Relaxed surfaces of CaAl2O4 (P6322)

Miller indices refer to the conventional cell with roughly a = 5.0 Å, c = 8.4 Å. A slab's termination, or an adsorbate's site, needn't be the most stable one. Unless it was free, the lattice is the bulk crystal's, which may come from another functional.

A (10-10) slab (12 Al, 6 Ca and 24 O atoms), relaxed in r2SCAN+rVV10 with the first 18 atoms held:
42
Lattice="5.019 0 0 0 8.4542 0 0 0 28.0598" pbc="T T F"
O 0.884 0 11.857
Ca 2.51 2.114 11.857
O 4.135 4.227 11.857
Ca 2.51 6.341 11.857
O 3.322 0 13.264
Al 0 0.412 13.305
O 0 2.114 13.305
Al 0 3.815 13.305
O 1.697 4.227 13.264
O 0.813 0 14.796
O 4.206 4.227 14.796
Al 2.51 4.639 14.754
O 2.51 6.341 14.754
Al 2.51 8.042 14.754
O 3.394 0 16.203
Ca 0 2.114 16.203
O 1.625 4.227 16.203
Ca 0 6.341 16.203
O 2.358 2.428 7.866
Ca 4.715 2.178 8.257
O 0.835 0.099 8.886
Al 2.117 1.185 9.145
O 3.996 4.099 9.087
Al 2.284 3.806 9.182
O 3.592 0.915 10.02
O 1.502 5.148 9.989
O 1.37 2.529 10.08
Al 4.805 4.974 10.373
Al 4.929 8.204 10.352
O 4.24 6.63 10.536
O 3.288 2.403 17.524
Al 2.723 0.747 17.687
Al 2.599 3.977 17.708
O 3.937 5.142 18.039
O 1.14 6.756 17.98
O 1.008 0.921 18.07
Al 0.393 5.412 18.915
Al 0.225 8.033 18.878
O 3.533 8.326 18.973
O 1.675 4.326 19.173
Ca 2.813 6.405 19.803
O 0.152 6.655 20.194

A (10-10) slab (12 Al, 6 Ca and 24 O atoms), relaxed in r2SCAN+rVV10 with the first 14 atoms held:
42
Lattice="5.019 0 0 0 8.4542 0 0 0 26.6523" pbc="T T F"
O 0.884 0 11.857
Ca 2.51 2.114 11.857
O 4.135 4.227 11.857
Ca 2.51 6.341 11.857
O 3.322 0 13.264
Al 0 0.412 13.305
O 0 2.114 13.305
Al 0 3.815 13.305
O 1.697 4.227 13.264
O 0.813 0 14.796
O 4.206 4.227 14.796
Al 2.51 4.639 14.754
O 2.51 6.341 14.754
Al 2.51 8.042 14.754
O 1.408 4.68 7.641
O 3.611 8.002 7.641
Ca 0 6.341 7.827
Ca 0 2.114 7.991
O 2.51 2.114 8.122
Al 2.646 0.448 8.705
Al 2.373 3.779 8.705
O 0.96 0.092 8.965
O 4.059 4.135 8.965
O 3.506 0.528 10.306
O 1.513 3.699 10.306
Al 4.99 4.561 10.366
O 0 6.341 10.37
Al 0.029 8.121 10.366
Ca 0 6.341 15.981
Ca 0 2.114 16.078
O 1.51 4.358 16.177
O 3.509 8.323 16.177
O 2.51 2.114 16.998
Al 2.646 0.474 17.601
Al 2.373 3.753 17.601
O 3.921 4.581 17.752
O 1.098 8.101 17.752
O 3.645 0.401 19.006
O 1.374 3.826 19.006
Al 0.029 4.825 19.022
Al 4.991 7.856 19.022
O 0 6.341 19.757

A (0001) slab (16 Al, 8 Ca and 32 O atoms), relaxed in r2SCAN+rVV10 with the first 32 atoms held:
56
Lattice="5.019 0 0 0 8.6932 0 0 0 31.9284" pbc="T T F"
Ca 0 0 11.737
O 0 2.898 11.737
Ca 2.51 4.347 11.737
O 2.51 7.244 11.737
Al 0 2.898 13.439
Al 2.51 7.244 13.439
O 1.625 0 13.851
O 4.206 1.407 13.851
O 1.697 2.939 13.851
O 4.135 4.347 13.851
O 1.697 5.754 13.851
O 4.206 7.286 13.851
Al 2.51 1.449 14.263
Al 0 5.795 14.263
Ca 0 0 15.964
O 2.51 1.449 15.964
Ca 2.51 4.347 15.964
O 0 5.795 15.964
Al 2.51 1.449 17.666
Al 0 5.795 17.666
O 3.394 0 18.078
O 0.813 1.407 18.078
O 3.322 2.939 18.078
O 0.884 4.347 18.078
O 3.322 5.754 18.078
O 0.813 7.286 18.078
Al 0 2.898 18.49
Al 2.51 7.244 18.49
Ca 0 0 20.191
O 0 2.898 20.191
Ca 2.51 4.347 20.191
O 2.51 7.244 20.191
O 2.942 1.147 7.575
Ca 4.957 0.512 7.903
O 3.459 6.641 9.037
Al 2.574 1.885 9.089
O 0.821 2.051 9.197
Al 0.017 6.241 9.442
O 0.865 7.731 9.578
O 3.261 3.382 9.714
Al 4.956 3.252 10.07
O 0.7 4.858 10.078
Al 2.568 7.733 10.059
O 3.285 0.624 10.206
O 4.243 4.971 21.722
O 1.809 0.511 21.85
Al 4.961 3.387 21.869
Al 2.572 7.599 21.858
O 4.267 7.729 22.214
O 1.645 3.385 22.351
Al 2.492 1.894 22.486
O 1.688 6.397 22.732
Al 4.955 6.231 22.84
O 4.069 2.294 22.891
Ca 2.572 4.859 24.026
O 4.587 5.494 24.353

A (10-10) slab (20 Al, 10 Ca and 40 O atoms), relaxed in r2SCAN+rVV10 with the first 28 atoms held:
70
Lattice="5.019 0 0 0 8.4542 0 0 0 36.7529" pbc="T T F"
O 0.813 0 14.796
O 4.206 4.227 14.796
Al 2.51 4.639 14.754
O 2.51 6.341 14.754
Al 2.51 8.042 14.754
O 3.394 0 16.203
Ca 0 2.114 16.203
O 1.625 4.227 16.203
Ca 0 6.341 16.203
O 0.813 0 17.611
O 4.206 4.227 17.611
Al 2.51 0.412 17.652
O 2.51 2.114 17.652
Al 2.51 3.815 17.652
O 3.322 0 19.142
O 1.697 4.227 19.142
Al 0 4.639 19.101
O 0 6.341 19.101
Al 0 8.042 19.101
O 0.884 0 20.55
Ca 2.51 2.114 20.55
O 4.135 4.227 20.55
Ca 2.51 6.341 20.55
O 3.322 0 21.957
Al 0 0.412 21.999
O 0 2.114 21.999
Al 0 3.815 21.999
O 1.697 4.227 21.957
O 2.005 2.514 8.141
Ca 4.533 2.172 8.336
O 0.694 0.212 8.999
O 3.845 4.049 9.25
Al 2.118 3.831 9.428
Al 1.929 1.285 9.483
O 1.33 5.252 10.048
O 3.489 0.989 10.176
Al 4.715 8.166 10.344
Al 4.642 5.113 10.37
O 3.879 6.676 10.362
O 1.392 2.607 10.539
O 0.709 8.177 11.824
O 4.159 4.571 11.982
Ca 2.332 6.327 11.953
Ca 2.68 2.177 12.26
O 3.273 0.045 13.257
Al 5.007 0.379 13.277
O 4.936 2.11 13.287
Al 0.011 3.841 13.284
O 1.723 4.155 13.284
O 4.255 4.273 23.496
Al 2.522 4.606 23.476
O 2.593 6.337 23.466
Al 2.499 8.068 23.469
O 0.786 8.382 23.469
Ca 4.849 6.404 24.493
O 3.37 0.344 24.771
Ca 0.178 2.1 24.8
O 1.8 3.95 24.929
O 1.118 6.834 26.214
Al 2.887 0.886 26.383
O 3.65 2.449 26.391
Al 2.813 3.938 26.409
O 4.04 5.216 26.577
O 1.179 1.025 26.705
Al 0.58 5.512 27.27
Al 0.391 8.058 27.325
O 3.684 8.276 27.503
O 1.816 4.439 27.754
Ca 2.995 6.399 28.417
O 0.504 6.741 28.612

A (10-10) slab (20 Al, 10 Ca and 40 O atoms), relaxed in r2SCAN+rVV10 with the first 25 atoms held:
70
Lattice="5.019 0 0 0 8.4542 0 0 0 35.3455" pbc="T T F"
O 0.813 0 14.796
O 4.206 4.227 14.796
Al 2.51 4.639 14.754
O 2.51 6.341 14.754
Al 2.51 8.042 14.754
O 3.394 0 16.203
Ca 0 2.114 16.203
O 1.625 4.227 16.203
Ca 0 6.341 16.203
O 0.813 0 17.611
O 4.206 4.227 17.611
Al 2.51 0.412 17.652
O 2.51 2.114 17.652
Al 2.51 3.815 17.652
O 3.322 0 19.142
O 1.697 4.227 19.142
Al 0 4.639 19.101
O 0 6.341 19.101
Al 0 8.042 19.101
O 0.884 0 20.55
Ca 2.51 2.114 20.55
O 4.135 4.227 20.55
Ca 2.51 6.341 20.55
O 3.322 0 21.957
O 1.697 4.227 21.957
O 1.346 4.632 7.662
O 3.673 8.049 7.662
Ca 0 6.341 7.816
Ca 0 2.114 8.026
O 2.51 2.114 8.108
Al 2.685 0.472 8.723
Al 2.334 3.755 8.723
O 1.014 0.143 9.027
O 4.005 4.084 9.027
O 0 6.341 10.209
O 3.58 0.593 10.322
O 1.439 3.634 10.322
Al 4.964 4.597 10.366
Al 0.055 8.085 10.366
Ca 2.51 2.114 11.768
O 4.116 4.468 11.918
O 0.903 8.213 11.918
Ca 2.51 6.341 12.098
O 0 2.114 13.149
Al 0.014 0.397 13.273
Al 5.005 3.83 13.273
O 1.68 4.272 13.263
O 3.339 8.41 13.263
Al 5.011 0.411 21.977
Al 0.008 3.816 21.977
O 0 2.114 22.078
O 2.51 6.341 22.982
O 4.231 4.318 23.449
Al 2.518 4.695 23.431
Al 2.501 7.986 23.431
O 0.788 8.363 23.449
Ca 0 6.341 24.373
Ca 0 2.114 24.692
O 1.785 4.674 25.042
O 3.234 8.007 25.042
O 2.51 2.114 25.298
O 0.542 0.55 26.22
Al 2.246 0.622 26.209
Al 2.773 3.605 26.209
O 4.477 3.677 26.22
O 0 6.341 26.649
Al 0.617 4.76 26.841
Al 4.402 7.921 26.841
O 3.077 0.148 27.622
O 1.942 4.08 27.622

A (10-12) slab (32 Al, 16 Ca and 64 O atoms), relaxed in r2SCAN+rVV10 with the first 44 atoms held:
112
Lattice="10.038 0 0 0 12.1262 0 0 0 27.1415" pbc="T T F"
O 0.813 4.885 11.522
O 5.832 4.885 11.522
O 1.697 10.948 11.522
O 6.716 10.948 11.522
Al 2.51 5.143 11.846
Al 7.529 5.143 11.846
Ca 2.51 1.305 12.056
Ca 7.529 1.305 12.056
Ca 0 7.368 12.056
Ca 5.019 7.368 12.056
Al 0 3.53 12.265
Al 5.019 3.53 12.265
O 3.322 3.787 12.589
O 8.341 3.787 12.589
O 4.206 9.85 12.589
O 9.225 9.85 12.589
Al 2.51 10.167 12.856
Al 7.529 10.167 12.856
O 2.51 6.329 13.066
O 7.529 6.329 13.066
O 0.884 2.778 13.571
O 5.903 2.778 13.571
O 1.625 8.841 13.571
O 6.644 8.841 13.571
O 2.51 11.353 14.076
O 7.529 11.353 14.076
Al 2.51 7.515 14.286
Al 7.529 7.515 14.286
O 3.322 1.769 14.552
O 8.341 1.769 14.552
O 4.206 7.832 14.552
O 9.225 7.832 14.552
Al 0 2.027 14.876
Al 5.019 2.027 14.876
Ca 2.51 4.252 15.086
Ca 7.529 4.252 15.086
Ca 0 10.315 15.086
Ca 5.019 10.315 15.086
Al 2.51 0.414 15.296
Al 7.529 0.414 15.296
O 0.813 0.671 15.62
O 5.832 0.671 15.62
O 1.697 6.734 15.62
O 6.716 6.734 15.62
O 3.941 7.128 8.275
O 1.642 8.716 8.296
O 1.76 3.941 8.38
O 5.301 2.393 8.479
O 8.482 7.684 8.498
Ca 3.991 4.756 8.602
O 0.899 0.955 8.83
O 6.694 4.882 8.772
Al 0.059 8.337 8.919
Al 1.69 2.481 9.261
Al 6.652 3.171 9.284
Al 7.364 6.469 9.284
Al 4.746 8.325 9.252
Ca 2.368 10.564 9.313
Ca 0.14 5.019 9.409
Al 2.51 7.343 9.438
O 5.194 10.038 9.382
O 8.118 2.27 9.525
Ca 7.423 9.672 9.505
Al 9.553 1.339 9.844
O 9.677 9.801 9.841
Al 4.635 1.578 9.88
O 0.792 7.105 9.958
O 6.217 7.651 9.979
O 3.13 2.353 10.172
O 3.135 5.817 10.364
O 3.416 8.531 10.426
O 8.416 5.905 10.57
O 4.189 0.042 10.657
O 0.472 2.536 10.777
O 5.771 2.397 10.975
O 9.186 0.151 11.057
Al 4.986 10.671 11.138
Al 9.982 10.75 11.297
Al 4.963 6.933 15.845
Al 10.005 7.011 16.004
O 4.167 5.405 16.084
O 0.752 3.16 16.166
O 5.491 3.02 16.364
O 9.208 5.514 16.485
O 3.397 11.778 16.572
O 8.435 9.152 16.716
O 8.154 11.865 16.778
O 8.149 3.203 16.969
O 1.198 10.032 17.163
O 5.811 10.577 17.183
Al 9.654 3.979 17.261
Al 4.534 4.217 17.297
O 4.658 7.881 17.301
O 3.099 3.286 17.616
Ca 2.404 8.01 17.636
Ca 5.159 0.537 17.732
Al 7.529 10.34 17.703
Ca 7.387 7.118 17.828
O 0.175 7.644 17.759
Al 1.633 2.385 17.858
Al 6.709 3.075 17.881
Al 9.765 9.357 17.889
Al 2.345 11.213 17.858
Al 5.078 9.345 18.222
O 5.918 4.601 18.311
O 1.675 0.674 18.369
Ca 9.01 0.8 18.539
O 3.463 9.999 18.643
O 0.282 3.163 18.663
O 6.779 1.615 18.761
O 6.661 8.966 18.845
O 8.96 10.554 18.867

A (21-30) slab (28 Al, 14 Ca and 56 O atoms), relaxed in r2SCAN+rVV10 with the first 38 atoms held:
98
Lattice="8.4542 0 0 0 13.2791 0 0 0 26.6138" pbc="T T F"
O 0 2.484 11.375
O 4.227 6.92 11.422
Al 0.412 11.382 11.39
O 2.114 11.382 11.39
Al 3.815 11.382 11.39
Al 4.639 8.537 11.938
O 6.341 8.537 11.938
Al 8.042 8.537 11.938
O 0 12.999 11.907
O 4.227 4.155 11.954
O 4.227 1.256 12.439
Ca 2.114 5.691 12.485
Ca 6.341 5.691 12.485
O 0 10.126 12.532
Al 0.412 2.846 13.033
O 2.114 2.846 13.033
Al 3.815 2.846 13.033
O 0 7.227 13.017
O 4.227 11.662 13.064
O 0 4.462 13.549
Al 4.639 0 13.581
O 6.341 0 13.581
Al 8.042 0 13.581
O 4.227 8.898 13.596
O 4.227 5.998 14.081
Ca 2.114 10.434 14.128
Ca 6.341 10.434 14.128
O 0 1.59 14.175
O 4.227 3.126 14.707
Al 0.412 7.588 14.676
O 2.114 7.588 14.676
Al 3.815 7.588 14.676
O 0 11.969 14.66
O 4.227 0.361 15.239
Al 4.639 4.743 15.224
O 6.341 4.743 15.224
Al 8.042 4.743 15.224
O 0 9.205 15.192
O 1.521 1.391 7.738
O 4.301 0.475 7.777
O 6.038 11.399 8.1
Ca 6.532 5.262 8.198
O 7.992 6.692 8.246
Al 3.114 1.524 8.29
Al 8.438 1.758 8.294
O 3.403 10.863 8.342
Al 4.472 12.186 8.519
O 7.929 3.341 8.571
Ca 5.042 9.323 8.728
O 3.498 7.815 8.776
Al 7.437 12.023 8.77
O 7.545 0.45 8.937
O 4.484 5.054 9.233
Ca 2.022 9.489 9.409
O -0.001 11.083 9.712
O 3.232 2.376 9.782
Al 3.514 6.449 9.829
Al 0.315 6.529 9.775
O 1.89 5.818 10.244
Al 7.593 3.577 10.302
Al 4.403 3.658 10.274
O 4.62 12.559 10.318
O 5.98 2.896 10.36
O 0.447 8.149 10.475
O 7.578 5.297 10.569
O 4.147 9.771 10.822
Ca 6.227 0.795 11.013
Ca 2.058 1.021 11.284
Ca 6.285 1.825 15.329
Ca 1.999 2.051 15.601
O 8.375 6.353 15.792
O 3.351 10.828 16.045
O 4.674 7.975 16.138
O 0.393 3.565 16.296
Al 0.176 12.467 16.339
Al 3.366 12.548 16.312
O 1.753 13.229 16.254
O 6.117 10.307 16.37
O 7.459 0.469 16.831
Al 4.543 9.595 16.839
Al 7.741 9.675 16.785
O 4.226 5.042 16.901
Ca 6.249 6.635 17.205
O 0.257 11.071 17.381
O 3.318 2.395 17.677
Al 3.21 4.102 17.844
O 7.725 8.31 17.837
Ca 0.814 6.801 17.886
O 3.702 12.784 18.043
Al 0.244 3.938 18.095
Al 4.211 1.087 18.32
Al 7.341 1.322 18.324
O 7.63 5.262 18.272
O 3.765 9.432 18.368
Ca 2.305 10.862 18.416
O 1.811 4.725 18.514
O 0.074 2.37 18.837
O 5.748 1.455 18.876

A (11-22) slab (20 Al, 10 Ca and 40 O atoms), relaxed in r2SCAN+rVV10 with the first 24 atoms held:
70
Lattice="8.6932 0 0 0 9.8318 0 0 0 25.3888" pbc="T T F"
O 0 0.243 10.855
O 2.939 0.206 10.917
O 5.754 0.206 10.917
Al 5.795 4.353 11.405
Al 7.244 9.269 11.405
Al 1.449 0.146 11.826
Al 2.898 5.062 11.826
O 1.407 4.293 12.314
O 7.286 4.293 12.314
O 4.347 4.256 12.376
O 1.449 1.609 12.694
Ca 4.347 1.609 12.694
Ca 0 6.525 12.694
O 2.898 6.525 12.694
O 4.347 8.794 13.013
O 1.407 8.757 13.075
O 7.286 8.757 13.075
Al 1.449 3.072 13.563
Al 2.898 7.988 13.563
Al 7.244 3.781 13.984
Al 5.795 8.697 13.984
O 0 2.975 14.534
O 2.939 3.012 14.472
O 5.754 3.012 14.472
Ca 0.407 7.896 7.589
O 4.201 5.12 7.747
O 1.529 6.025 7.966
O 7.278 7.241 8.209
O 1.509 0.082 8.354
Al 3.231 6.265 8.504
O 4.361 1.052 8.67
O 7.433 1.464 8.83
Ca 3.871 3.357 8.78
Al 0.426 1.267 8.968
O 3.453 7.954 9.031
O 1.204 2.911 9.148
Al 1.118 4.774 9.12
Al 3.108 9.716 9.146
Al 5.859 1.33 9.56
Al 7.135 6.39 9.667
O 8.321 5.067 9.933
O 2.67 5.171 10.06
O 5.616 5.796 10.444
O 5.64 2.861 10.461
O 7.45 7.585 10.943
Ca 4.674 7.855 10.935
Ca 8.489 3.049 11.01
Ca 8.489 0.169 14.379
O 7.45 5.465 14.446
Ca 4.674 5.194 14.454
O 5.64 0.357 14.928
O 5.616 7.254 14.945
O 2.67 7.879 15.328
O 8.321 7.983 15.456
Al 7.135 6.66 15.721
Al 5.859 1.888 15.829
O 1.204 0.307 16.241
Al 3.108 3.334 16.243
Al 1.118 8.276 16.269
Al 0.426 1.951 16.421
O 3.453 5.096 16.357
O 7.433 1.754 16.559
Ca 3.871 9.693 16.609
O 4.361 2.166 16.719
Al 3.231 6.784 16.885
O 1.509 3.136 17.035
O 7.278 5.809 17.179
O 1.529 7.025 17.423
O 4.201 7.93 17.641
Ca 0.407 5.154 17.8

A (11-22) slab (32 Al, 16 Ca and 64 O atoms), relaxed in r2SCAN+rVV10 with the first 38 atoms held:
112
Lattice="8.6932 0 0 0 9.8318 0 0 0 31.8624" pbc="T T F"
O 4.347 8.794 13.013
O 1.407 8.757 13.075
O 7.286 8.757 13.075
Al 1.449 3.072 13.563
Al 2.898 7.988 13.563
Al 7.244 3.781 13.984
Al 5.795 8.697 13.984
O 0 2.975 14.534
O 2.939 3.012 14.472
O 5.754 3.012 14.472
Ca 0 0.328 14.852
O 5.795 0.328 14.852
Ca 4.347 5.244 14.852
O 7.244 5.244 14.852
O 0 7.513 15.171
O 2.939 7.476 15.232
O 5.754 7.476 15.232
Al 5.795 1.791 15.721
Al 7.244 6.707 15.721
Al 2.898 2.5 16.142
Al 1.449 7.416 16.142
O 1.407 1.731 16.63
O 7.286 1.731 16.63
O 4.347 1.694 16.692
Ca 0 3.963 17.01
O 2.898 3.963 17.01
O 1.449 8.879 17.01
Ca 4.347 8.879 17.01
O 4.347 6.232 17.329
O 1.407 6.195 17.39
O 7.286 6.195 17.39
Al 1.449 0.51 17.879
Al 2.898 5.426 17.879
Al 7.244 1.219 18.299
Al 5.795 6.134 18.299
O 0 0.413 18.849
O 2.939 0.449 18.788
O 5.754 0.449 18.788
Ca 0.454 7.654 7.568
O 1.466 5.669 7.815
O 4.196 4.739 7.955
O 1.443 9.735 8.216
O 7.307 7.258 8.359
Al 3.133 5.94 8.468
O 4.353 0.729 8.58
O 7.414 1.376 8.828
Ca 3.638 2.929 8.797
O 3.328 7.662 8.817
Al 3.045 9.409 8.925
Al 0.401 1.047 8.991
Al 0.984 4.513 9.044
O 1.178 2.687 9.156
Al 5.841 1.009 9.496
O 8.127 4.757 9.743
Al 7.222 6.291 9.753
O 2.437 5.04 10.046
O 5.512 2.594 10.428
O 5.671 5.845 10.563
O 2.903 9.632 10.689
O 6.024 9.551 10.678
O 0.118 0.35 10.813
Ca 8.059 2.81 10.803
Ca 4.479 7.809 10.893
O 8.048 7.332 10.976
Al 5.557 4.237 11.232
Al 7.529 8.962 11.306
Al 1.609 0.124 11.769
Al 2.685 5.039 11.778
O 4.085 4.068 12.193
O 6.965 4.001 12.294
O 1.755 1.637 12.617
O 1.221 4.491 12.58
O 3.004 6.56 12.555
Ca 4.288 1.843 12.803
Ca 0.064 6.653 12.925
Ca 4.411 2.553 18.937
Ca 8.635 7.364 19.059
O 6.101 7.569 19.246
O 7.35 2.647 19.307
O 5.568 4.715 19.282
O 2.618 5.206 19.568
O 8.432 5.139 19.669
Al 7.032 4.167 20.084
Al 5.955 9.083 20.093
Al 3.182 0.245 20.556
Al 1.21 4.97 20.63
O 3.702 1.874 20.887
Ca 0.132 1.397 20.97
O 4.465 8.856 21.05
Ca 3.713 6.397 21.06
O 7.249 9.406 21.174
O 1.677 9.487 21.184
O 1.324 3.362 21.299
O 1.165 6.613 21.434
O 6.784 4.167 21.816
Al 2.876 2.916 22.11
O 3.78 4.45 22.119
Al 1.495 8.198 22.367
O 5.525 6.519 22.707
Al 5.331 4.693 22.818
Al 4.747 8.159 22.871
Al 7.391 9.629 22.937
O 7.675 1.545 23.045
O 3.067 7.83 23.035
Ca 7.985 6.277 23.066
O 0.007 8.477 23.282
Al 7.48 3.267 23.395
O 2.961 1.948 23.504
O 5.789 9.303 23.646
O 8.543 4.467 23.907
O 5.813 3.538 24.047
Ca 4.801 1.553 24.295

A (21-30) slab (44 Al, 22 Ca and 88 O atoms), relaxed in r2SCAN+rVV10 with the first 56 atoms held:
154
Lattice="8.4542 0 0 0 13.2791 0 0 0 33.1853" pbc="T T F"
O 0 4.462 13.549
Al 4.639 0 13.581
O 6.341 0 13.581
Al 8.042 0 13.581
O 4.227 8.898 13.596
O 4.227 5.998 14.081
Ca 2.114 10.434 14.128
Ca 6.341 10.434 14.128
O 0 1.59 14.175
O 4.227 3.126 14.707
Al 0.412 7.588 14.676
O 2.114 7.588 14.676
Al 3.815 7.588 14.676
O 0 11.969 14.66
O 4.227 0.361 15.239
Al 4.639 4.743 15.224
O 6.341 4.743 15.224
Al 8.042 4.743 15.224
O 0 9.205 15.192
O 4.227 10.741 15.724
Ca 2.114 1.897 15.771
Ca 6.341 1.897 15.771
O 0 6.332 15.818
O 0 3.433 16.303
Al 0.412 12.331 16.319
O 2.114 12.331 16.319
Al 3.815 12.331 16.319
O 4.227 7.868 16.35
O 0 0.668 16.835
O 4.227 5.104 16.882
Al 4.639 9.485 16.866
O 6.341 9.485 16.866
Al 8.042 9.485 16.866
O 4.227 2.204 17.367
Ca 2.114 6.64 17.414
Ca 6.341 6.64 17.414
O 0 11.075 17.461
O 0 8.175 17.946
Al 0.412 3.794 17.962
O 2.114 3.794 17.962
Al 3.815 3.794 17.962
O 4.227 12.611 17.993
Al 4.639 0.949 18.509
O 6.341 0.949 18.509
Al 8.042 0.949 18.509
O 0 5.411 18.478
O 4.227 9.846 18.525
O 4.227 6.947 19.01
O 0 2.538 19.104
Ca 2.114 11.382 19.057
Ca 6.341 11.382 19.057
O 4.227 4.074 19.636
Al 0.412 8.537 19.605
O 2.114 8.537 19.605
Al 3.815 8.537 19.605
O 0 12.918 19.589
O 3.948 0.366 7.607
O 6.242 11.689 7.825
Ca 6.724 5.208 7.939
Al 4.571 12.124 8.104
O 8.323 6.442 8.233
O 3.753 10.655 8.239
O 4.39 7.864 8.632
Al 3.435 1.498 8.71
Ca 5.727 9.534 8.807
O 7.791 3.456 9.004
O 1.824 1.663 9.237
Ca 2.544 9.165 9.223
O 4.869 5.128 9.321
Al 6.944 12.308 9.272
O 7.492 0.667 9.416
Al 0.145 1.963 9.424
Al 0.61 6.709 9.747
O 4.498 2.311 9.763
Al 4.133 6.661 9.818
O 7.956 11.158 10.025
O 5.195 12.456 10.098
O 2.38 6.627 10.17
O 0.3 8.341 10.293
Al 4.678 3.892 10.513
O 2.35 12.014 10.63
Al 7.763 4.015 10.667
O 4.199 9.783 10.832
O 8.43 5.55 10.971
Ca 6.106 1.222 11.144
Al 3.972 11.502 11.069
Al 0.733 11.521 11.184
O 0.156 2.55 11.307
O 6.204 3.781 11.437
O 4.948 7.068 11.377
Ca 2.171 0.892 11.479
O 3.538 4.13 11.821
Al 8.25 8.806 11.884
Al 4.938 8.713 11.994
O 0.317 13.018 12.041
O 6.585 9.297 12.23
O 0.871 10.157 12.303
Ca 2.005 5.904 12.36
O 4.279 1.343 12.471
Ca 6.489 5.872 12.678
O 3.998 11.844 12.832
O 8.359 7.388 13.013
Al 0.45 2.838 13.084
Al 3.709 2.911 13.071
O 2.092 2.434 13.338
O 6.319 6.103 19.847
Al 7.936 5.625 20.114
Al 4.677 5.698 20.101
O 4.132 1.148 20.172
O 8.225 9.971 20.354
Ca 2.262 2.665 20.507
O 0.052 7.193 20.715
Ca 6.232 2.633 20.826
O 5.098 11.659 20.882
O 2.358 12.518 20.955
O 4.544 8.798 21.144
Al 0.71 13.102 21.191
Al 4.023 13.009 21.302
O 7.765 4.406 21.365
O 1.977 4.755 21.749
Ca 6.398 7.645 21.706
O 0.721 1.468 21.808
O 4.383 5.986 21.878
Ca 1.879 7.314 22.041
Al 4.96 10.295 22.001
Al 8.199 10.313 22.116
O 4.203 2.986 22.214
O 8.426 12.032 22.353
Al 3.536 4.521 22.518
O 6.577 9.802 22.555
Al 0.451 4.645 22.672
O 4.527 0.195 22.892
O 6.607 1.909 23.015
O 0.968 9.36 23.088
O 3.729 10.658 23.161
Al 4.837 1.828 23.438
Al 8.36 1.876 23.368
O 0.27 6.226 23.422
Al 4.372 6.574 23.761
O 3.265 7.869 23.769
O 0.642 3.408 23.864
O 6.052 6.874 23.949
Al 2.717 9.508 23.913
Ca 6.771 12.65 23.962
O 3.564 5.081 24.181
Ca 1.5 12.282 24.379
Al 7.663 7.039 24.476
O 0.163 0.672 24.554
O 7.98 11.161 24.946
O 4.096 2.095 24.953
Al 0.344 9.691 25.081
Ca 2.497 3.329 25.246
O 2.015 10.126 25.36
O 8.175 8.171 25.579

A (11-20) slab (20 Al, 10 Ca and 40 O atoms), relaxed in r2SCAN+rVV10 with the first 20 atoms held:
70
Lattice="8.4542 0 0 0 8.6932 0 0 0 26.8266" pbc="T T F"
O 0 1.407 11.716
O 0 7.286 11.716
O 0 4.347 11.788
O 4.227 0 12.529
O 4.227 2.939 12.601
O 4.227 5.754 12.601
Al 0.412 1.449 13.413
O 2.114 1.449 13.413
Al 3.815 1.449 13.413
Ca 2.114 4.347 13.413
Ca 6.341 4.347 13.413
Al 4.639 7.244 13.413
O 6.341 7.244 13.413
Al 8.042 7.244 13.413
O 0 2.939 14.226
O 0 5.754 14.226
O 0 0 14.298
O 4.227 4.347 15.039
O 4.227 1.407 15.11
O 4.227 7.286 15.11
O 1.964 1.91 7.707
O 6.49 6.784 7.707
O 4.227 0 7.832
O 4.473 2.921 7.861
O 3.982 5.772 7.861
Al 3.619 1.498 8.261
Ca 2.639 4.231 8.306
Ca 5.815 4.462 8.306
Al 4.835 7.195 8.261
Al 0.525 1.57 8.479
Al 7.929 7.123 8.479
O 0 0 8.916
O 8.267 2.924 9.198
O 0.187 5.769 9.198
O 3.385 1.587 10.108
O 5.069 7.107 10.108
O 4.227 4.347 10.173
O 6.184 2.426 10.925
Al 4.462 2.779 10.859
Al 7.88 2.871 10.899
Al 0.574 5.822 10.899
Al 3.992 5.914 10.859
O 2.27 6.267 10.925
Ca 6.371 0.006 11.157
Ca 2.083 8.687 11.157
Ca 6.31 0.006 15.67
Ca 2.144 8.687 15.67
O 6.497 2.426 15.901
Al 4.802 2.871 15.928
Al 3.653 5.822 15.928
O 1.957 6.267 15.901
Al 8.219 2.779 15.967
Al 0.235 5.914 15.967
O 0.842 1.587 16.719
O 0 4.347 16.654
O 7.612 7.107 16.719
O 4.414 2.924 17.628
O 4.04 5.769 17.628
O 4.227 0 17.911
Al 3.702 1.57 18.347
Al 4.752 7.123 18.347
Ca 1.588 4.231 18.521
Ca 6.867 4.462 18.521
Al 0.608 1.498 18.566
Al 7.846 7.195 18.566
O 0 0 18.995
O 8.209 2.921 18.965
O 0.245 5.772 18.965
O 2.263 1.91 19.12
O 6.191 6.784 19.12
